Relaxed structures: Pa-3 SrN2O6(110) on Cmcm Sr2Ta2O7(010)

1 cell of SrN2O6(110) on 4 of Sr2Ta2O7(010), with [001] along [100]; the film is strained by +4.7% and +2.9% in the plane and −2.8% along its normal. The learned potential PET-MAD placed the film on the substrate, for up to three pairs of terminations. DFT then relaxed up to 6 Å on each side of the interface, with the rest of the substrate held and the rest of the film rigid, and the same atoms of each slab alone.

The interface (28 N, 196 O, 46 Sr and 32 Ta atoms), relaxed in r2SCAN+rVV10:
302
Lattice="7.9098 0 0 0 11.3787 0 0 0 60.48" pbc="T T F"
O 1.979 2.858 7.613
O 5.934 2.858 7.613
O 1.978 5.657 7.625
O 5.933 5.657 7.625
O 1.979 8.547 7.613
O 5.934 8.547 7.613
O 1.978 11.347 7.625
O 5.933 11.347 7.625
Sr 0 4.257 8.119
Sr 3.955 4.257 8.119
Sr 0 9.946 8.119
Sr 3.955 9.946 8.119
Ta 1.979 1.418 8.732
Ta 5.934 1.418 8.732
Ta 1.979 7.107 8.732
Ta 5.934 7.107 8.732
O 0 1.422 9.095
O 3.955 1.422 9.095
O 0 7.112 9.095
O 3.955 7.112 9.095
O 1.977 0.03 10.462
O 5.932 0.03 10.462
O 1.975 2.824 10.454
O 5.929 2.824 10.454
O 1.977 5.72 10.462
O 5.932 5.72 10.462
O 1.975 8.513 10.454
O 5.929 8.513 10.454
Sr 0.005 1.424 11.698
Sr 3.96 1.424 11.698
Ta 1.982 4.268 11.686
Ta 5.937 4.268 11.686
Sr 0.005 7.113 11.698
Sr 3.96 7.113 11.698
Ta 1.982 9.958 11.686
Ta 5.937 9.958 11.686
O 0 4.267 11.895
O 3.955 4.267 11.895
O 0 9.956 11.895
O 3.955 9.956 11.895
O 1.977 0 13.176
O 5.932 0 13.176
O 1.977 2.845 13.176
O 5.932 2.845 13.176
O 1.977 5.689 13.176
O 5.932 5.689 13.176
O 1.977 8.534 13.176
O 5.932 8.534 13.176
O 0 1.422 14.458
O 3.955 1.422 14.458
O 0 7.112 14.458
O 3.955 7.112 14.458
Sr 0 4.267 14.631
Sr 3.955 4.267 14.631
Sr 0 9.956 14.631
Sr 3.955 9.956 14.631
Ta 1.977 1.422 14.673
Ta 5.932 1.422 14.673
Ta 1.977 7.112 14.673
Ta 5.932 7.112 14.673
O 1.977 2.893 15.881
O 5.932 2.893 15.881
O 1.977 5.641 15.881
O 5.932 5.641 15.881
O 1.977 8.582 15.881
O 5.932 8.582 15.881
O 1.977 11.331 15.881
O 5.932 11.331 15.881
O 0 4.267 17.241
O 3.955 4.267 17.241
O 0 9.956 17.241
O 3.955 9.956 17.241
Ta 1.977 4.267 17.527
Ta 5.932 4.267 17.527
Ta 1.977 9.956 17.527
Ta 5.932 9.956 17.527
O 1.977 2.907 18.798
O 5.932 2.907 18.798
O 1.977 5.627 18.798
O 5.932 5.627 18.798
O 1.977 8.596 18.798
O 5.932 8.596 18.798
O 1.977 11.317 18.798
O 5.932 11.317 18.798
Sr 0 1.422 18.964
Sr 3.955 1.422 18.964
Sr 0 7.112 18.964
Sr 3.955 7.112 18.964
Sr 1.977 4.267 20.98
Sr 5.932 4.267 20.98
Sr 1.977 9.956 20.98
Sr 5.932 9.956 20.98
O 0 0.062 21.146
O 3.955 0.062 21.146
O 0 2.783 21.146
O 3.955 2.783 21.146
O 0 5.751 21.146
O 3.955 5.751 21.146
O 0 8.472 21.146
O 3.955 8.472 21.146
Ta 0 1.422 22.418
Ta 3.955 1.422 22.418
Ta 0 7.112 22.418
Ta 3.955 7.112 22.418
O 1.977 1.422 22.704
O 5.932 1.422 22.704
O 1.977 7.112 22.704
O 5.932 7.112 22.704
O 0 0.048 24.064
O 3.955 0.048 24.064
O 0 2.796 24.064
O 3.955 2.796 24.064
O 0 5.737 24.064
O 3.955 5.737 24.064
O 0 8.486 24.064
O 3.955 8.486 24.064
Sr 1.977 1.422 25.314
Sr 5.932 1.422 25.314
Ta 0 4.267 25.272
Ta 3.955 4.267 25.272
Sr 1.977 7.112 25.314
Sr 5.932 7.112 25.314
Ta 0 9.956 25.272
Ta 3.955 9.956 25.272
O 1.977 4.267 25.487
O 5.932 4.267 25.487
O 1.977 9.956 25.487
O 5.932 9.956 25.487
O 0 0 26.769
O 3.955 0 26.769
O 0 2.845 26.769
O 3.955 2.845 26.769
O 0 5.689 26.769
O 3.955 5.689 26.769
O 0 8.534 26.769
O 3.955 8.534 26.769
O 5.931 1.305 28.103
O 1.981 1.492 28.051
O 5.931 7.034 28.08
O 1.98 7.178 28.056
Sr 1.984 4.256 28.223
Sr 5.923 4.288 28.226
Sr 5.931 9.958 28.225
Ta 0 1.417 28.254
Ta 3.954 1.417 28.275
Ta 0 7.109 28.26
Ta 3.955 7.111 28.279
Sr 1.986 9.935 28.252
O 7.855 2.983 29.33
O 4.019 2.968 29.379
O 4.015 8.663 29.401
O 7.862 8.663 29.374
O 0.195 0.061 29.58
O 3.768 0.077 29.617
O 0.134 5.732 29.551
O 3.813 5.755 29.592
O 1.99 4.094 30.8
O 5.921 10.16 30.845
O 5.907 4.428 30.862
O 2.002 9.699 30.907
Ta 7.886 4.148 31.128
Ta 3.958 4.125 31.193
Ta 3.998 9.781 31.225
Ta 7.878 9.794 31.185
Sr 1.925 1.207 31.412
Sr 1.962 6.923 31.654
O 7.815 2.555 31.989
O 3.997 2.545 32.102
O 7.749 8.261 32.147
O 4.152 8.238 32.161
O 0.131 5.424 32.426
Sr 6.008 1.141 32.51
O 0.115 11.102 32.454
O 3.827 5.373 32.58
O 3.864 11.037 32.628
Sr 6.025 6.659 32.771
O 1.7 1.357 33.936
O 1.804 3.509 34.031
O 5.734 3.923 34.105
O 1.845 6.756 34.183
N 2.249 2.406 34.342
O 6.798 2.248 34.999
Sr 3.102 10.958 34.991
O 3.285 2.298 35.074
N 6.108 3.284 35.11
Sr 3.502 4.972 35.117
O 7.831 7.29 35.064
N 1.093 6.891 35.164
O 3.783 8.537 35.171
O 5.157 6.891 35.497
N 4.832 8.109 35.675
O 5.752 3.675 36.256
O 1.556 6.604 36.307
O 5.579 8.842 36.343
O 1.106 9.695 36.266
O 1.016 0.473 36.468
O 5.153 0.589 36.522
O 1.409 3.587 36.749
N 0.587 10.716 36.785
N 4.667 0.254 37.623
O 7.567 10.602 37.606
O 3.13 4.48 37.729
Sr 7.555 7.846 37.712
O 3.645 10.905 37.667
Sr 7.29 2.127 37.765
N 2.021 3.884 37.793
O 7.252 5.202 38.023
O 5.192 0.651 38.689
N 6.186 5.113 38.66
O 1.548 3.594 38.912
O 5.498 6.142 38.881
O 1.672 6.726 39.034
O 1.881 8.889 38.993
O 5.786 3.999 39.082
O 1.418 0.786 39.294
O 5.59 9.112 39.253
N 2.277 7.763 39.388
O 3.278 7.675 40.142
O 7.549 1.461 40.344
N 6.124 8.848 40.348
N 0.821 1.02 40.374
Sr 3.469 4.935 40.361
O 7.307 8.41 40.38
Sr 3.467 10.625 40.363
O 3.658 2.207 40.58
N 4.662 2.114 41.332
O 5.514 9.076 41.423
O 1.371 0.813 41.484
O 1.296 3.899 41.621
O 5.09 0.999 41.695
O 5.263 3.128 41.748
O 1.139 6.025 41.661
O 5.314 6.219 41.88
O 1.562 9.328 41.936
N 0.701 4.918 42.033
O 7.608 4.83 42.789
Sr 7.427 2.093 43.002
O 3.586 5.561 43.02
N 4.77 6.004 42.99
Sr 7.425 7.775 43
N 2.167 9.554 43.014
O 3.347 9.994 42.984
O 7.235 10.737 43.209
N 6.231 10.647 43.961
O 5.368 6.248 44.066
O 1.606 9.355 44.12
O 1.689 1.049 44.264
O 1.847 3.183 44.295
O 5.801 9.534 44.327
O 5.632 0.283 44.379
O 5.566 3.356 44.518
O 1.418 6.475 44.573
N 2.277 2.073 44.667
O 3.278 1.985 45.421
N 6.124 3.158 45.627
Sr 3.467 4.935 45.642
O 7.549 7.15 45.623
Sr 3.469 10.625 45.64
O 7.307 2.721 45.659
N 0.821 6.71 45.653
O 3.658 7.896 45.858
N 4.662 7.803 46.611
O 5.514 3.386 46.703
O 1.371 6.502 46.763
O 1.124 0.27 46.937
O 5.048 6.679 47.009
O 5.277 8.824 46.98
O 5.397 0.576 47.1
O 1.323 9.491 47.077
O 1.602 3.518 47.259
N 0.724 10.55 47.382
O 7.633 10.498 48.127
N 4.83 0.381 48.189
O 3.19 4.597 48.241
O 3.757 11.112 48.219
Sr 7.483 2.044 48.318
N 2.114 3.946 48.308
Sr 7.385 7.827 48.39
O 7.224 5.09 48.518
O 5.333 0.806 49.249
N 6.284 4.985 49.318
O 1.599 3.727 49.421
O 5.838 3.861 49.649
O 1.448 0.746 49.749
O 5.744 6.021 49.796
O 1.661 6.797 49.847
O 5.429 9.189 49.801
O 2.065 8.916 50.037
N 2.303 7.748 50.373
Sr 3.58 4.92 50.746
N 0.842 0.89 50.867
O 7.696 1.547 50.886
O 7.18 8.551 50.893
N 6.101 9.163 50.882
Sr 3.588 10.958 50.857
O 3.531 2.355 51.07
O 3.182 7.473 51.228
O 1.335 0.396 51.891
O 5.666 9.756 51.879
N 4.1 2.373 52.21
O 4.406 1.313 52.742
O 4.301 3.482 52.751

The strained slab of Pa-3 SrN2O6(110) alone (28 N, 84 O and 14 Sr atoms), relaxed in r2SCAN+rVV10:
126
Lattice="7.9098 0 0 0 11.3787 0 0 0 33.6" pbc="T T F"
O 2.619 0.787 7.176
O 2.532 2.962 7.185
N 2.846 1.896 7.712
O 5.622 3.788 7.97
O 1.324 5.873 7.992
O 3.74 8.064 8.725
O 3.432 1.905 8.848
O 7.141 2.594 8.968
N 6.114 3.293 8.994
Sr 3.4 4.677 9.018
N 0.889 6.476 8.986
O 7.722 7.098 8.96
Sr 3.396 10.662 9.096
N 4.668 7.849 9.541
O 4.952 6.692 9.891
O 5.306 8.829 10.016
O 5.54 3.503 10.117
O 1.553 6.445 10.077
O 1.227 9.583 10.083
O 1.146 0.375 10.202
O 5.348 0.52 10.434
N 0.696 10.632 10.545
O 1.594 3.454 10.583
O 7.655 10.544 11.336
N 4.828 0.287 11.545
Sr 7.384 2.168 11.547
Sr 7.512 7.794 11.477
O 3.205 4.477 11.617
O 3.765 10.982 11.604
N 2.114 3.849 11.651
O 7.259 5.115 11.76
N 6.249 5.064 12.491
O 5.338 0.711 12.596
O 1.567 3.623 12.744
O 5.645 6.12 12.804
O 1.904 8.918 12.831
O 5.84 3.959 12.921
O 1.696 6.762 12.857
O 1.444 0.815 13.13
O 5.621 9.141 13.083
N 2.303 7.792 13.224
O 3.305 7.704 13.978
N 0.847 1.05 14.21
O 7.575 1.49 14.18
Sr 3.496 4.965 14.197
O 7.333 8.44 14.216
N 6.151 8.877 14.184
Sr 3.493 10.654 14.199
O 3.685 2.236 14.415
N 4.689 2.143 15.168
O 1.397 0.842 15.32
O 5.54 9.105 15.259
O 5.116 1.029 15.531
O 1.322 3.929 15.457
O 1.166 6.055 15.497
O 5.29 3.158 15.585
O 5.341 6.248 15.716
O 1.589 9.358 15.772
N 0.727 4.948 15.869
O 7.635 4.859 16.625
Sr 7.454 2.123 16.838
N 4.796 6.033 16.827
Sr 7.451 7.804 16.836
N 2.194 9.584 16.849
O 3.373 10.024 16.82
O 3.613 5.591 16.856
O 7.262 10.766 17.045
N 6.258 10.676 17.797
O 5.395 6.278 17.902
O 1.633 9.384 17.956
O 1.716 1.078 18.1
O 1.873 3.212 18.131
O 5.659 0.312 18.215
O 5.828 9.564 18.163
O 5.593 3.386 18.354
O 1.444 6.505 18.409
N 2.303 2.103 18.503
O 3.305 2.015 19.257
O 7.333 2.75 19.495
N 6.151 3.188 19.463
Sr 3.493 4.965 19.478
N 0.847 6.739 19.489
O 7.575 7.179 19.459
Sr 3.496 10.654 19.476
O 3.685 7.926 19.695
N 4.689 7.833 20.447
O 5.54 3.416 20.538
O 1.397 6.532 20.599
O 1.15 0.299 20.773
O 5.074 6.708 20.845
O 5.304 8.853 20.816
O 5.423 0.605 20.936
O 1.349 9.521 20.913
O 1.629 3.548 21.095
N 0.751 10.579 21.218
N 4.857 0.41 22.025
O 7.66 10.528 21.963
N 2.14 3.975 22.144
O 3.217 4.626 22.077
O 3.783 11.142 22.055
Sr 7.51 2.073 22.154
Sr 7.411 7.856 22.226
O 7.25 5.12 22.354
O 5.359 0.836 23.085
N 6.31 5.014 23.154
O 1.625 3.757 23.257
O 5.865 3.891 23.485
O 1.475 0.775 23.585
O 5.77 6.05 23.632
O 5.455 9.219 23.637
O 1.688 6.826 23.683
O 2.092 8.945 23.873
N 2.329 7.777 24.209
Sr 3.606 4.95 24.582
N 0.868 0.919 24.703
O 7.722 1.577 24.722
O 7.207 8.581 24.729
N 6.128 9.192 24.718
Sr 3.614 10.987 24.693
O 3.558 2.385 24.906
O 3.208 7.502 25.064
O 1.361 0.425 25.727
O 5.692 9.786 25.715
N 4.126 2.402 26.046
O 4.433 1.342 26.578
O 4.328 3.511 26.587
